Relaxed crystal structures

LiGeBO4 (I-4), relaxed in r2SCAN:
{"group": "I-4", "cell": {"a": 4.312, "c": 7.44}, "sites": [["Ge", "2a", 0, 0, 0], ["Li", "2d", 0, 0.5, 0.75], ["B", "2c", 0, 0.5, 0.25], ["O", "8g", 0.1773, 0.2761, 0.1389]]}

NaLiB2O4 (I-4), relaxed in r2SCAN:
{"group": "I-4", "cell": {"a": 4.444, "c": 6.386}, "sites": [["B", "2a", 0, 0, 0], ["Li", "2b", 0, 0, 0.5], ["B", "2c", 0, 0.5, 0.25], ["Na", "2d", 0, 0.5, 0.75], ["O", "8g", 0.1316, 0.2571, 0.1198]]}

LiCo2BO4 (I-42m), relaxed in r2SCAN:
{"group": "I-42m", "cell": {"a": 4.343, "c": 7.985}, "sites": [["B", "2a", 0, 0, 0], ["Li", "2b", 0, 0, 0.5], ["Co", "4d", 0, 0.5, 0.25], ["O", "8i", 0.2005, 0.2005, 0.1048]]}

Li2LaBO4 (I-42m), relaxed in r2SCAN:
{"group": "I-42m", "cell": {"a": 5.016, "c": 6.298}, "sites": [["B", "2a", 0, 0, 0], ["La", "2b", 0, 0, 0.5], ["Li", "4d", 0, 0.5, 0.25], ["O", "8i", 0.1738, 0.1738, 0.1363]]}

LiZnBO3 (C2221), relaxed in r2SCAN:
{"group": "C222_1", "cell": {"a": 4.481, "b": 11.321, "c": 4.086}, "sites": [["B", "4b", 0, 0.9283, 0.25], ["Li", "4b", 0, 0.5683, 0.25], ["Zn", "4b", 0, 0.2411, 0.25], ["O", "4a", 0.1663, 0, 0], ["O", "8c", 0.2175, 0.8546, 0.4328]]}

LiZn3BO5 (C2221), relaxed in r2SCAN:
{"group": "C222_1", "cell": {"a": 4.421, "b": 20.386, "c": 4.406}, "sites": [["Zn", "4b", 0, 0.9431, 0.25], ["Zn", "4b", 0, 0.5601, 0.25], ["Zn", "4b", 0, 0.7504, 0.25], ["B", "4b", 0, 0.1543, 0.25], ["Li", "4b", 0, 0.3443, 0.25], ["O", "4a", 0.2616, 0, 0], ["O", "8c", 0.2, 0.8855, 0.5452], ["O", "8c", 0.1999, 0.8052, 0.9477]]}

LiMn2BO4 (I-42m), relaxed in r2SCAN:
{"group": "I-42m", "cell": {"a": 4.342, "c": 8.446}, "sites": [["B", "2a", 0, 0, 0], ["Li", "2b", 0, 0, 0.5], ["Mn", "4d", 0, 0.5, 0.25], ["O", "8i", 0.1996, 0.1996, 0.1007]]}

LiMnBO3 (P-6), relaxed in PBEsol:
{"group": "P-6", "cell": {"a": 8.164, "c": 3.07}, "sites": [["Mn", "3j", 0.3682, 0.3592, 0], ["Li", "3k", 0.2863, 0.9862, 0.5], ["B", "1a", 0, 0, 0], ["B", "1d", "1/3", "2/3", 0.5], ["B", "1f", "2/3", "1/3", 0.5], ["O", "3j", 0.0812, 0.1952, 0], ["O", "3k", 0.4241, 0.5619, 0.5], ["O", "3k", 0.4716, 0.2536, 0.5]]}

LiGeBO4 (I-4), relaxed in PBEsol:
{"group": "I-4", "cell": {"a": 4.51, "c": 6.901}, "sites": [["Ge", "2a", 0, 0, 0], ["Li", "2b", 0, 0, 0.5], ["B", "2c", 0, 0.5, 0.25], ["O", "8g", 0.172, 0.2876, 0.1326]]}
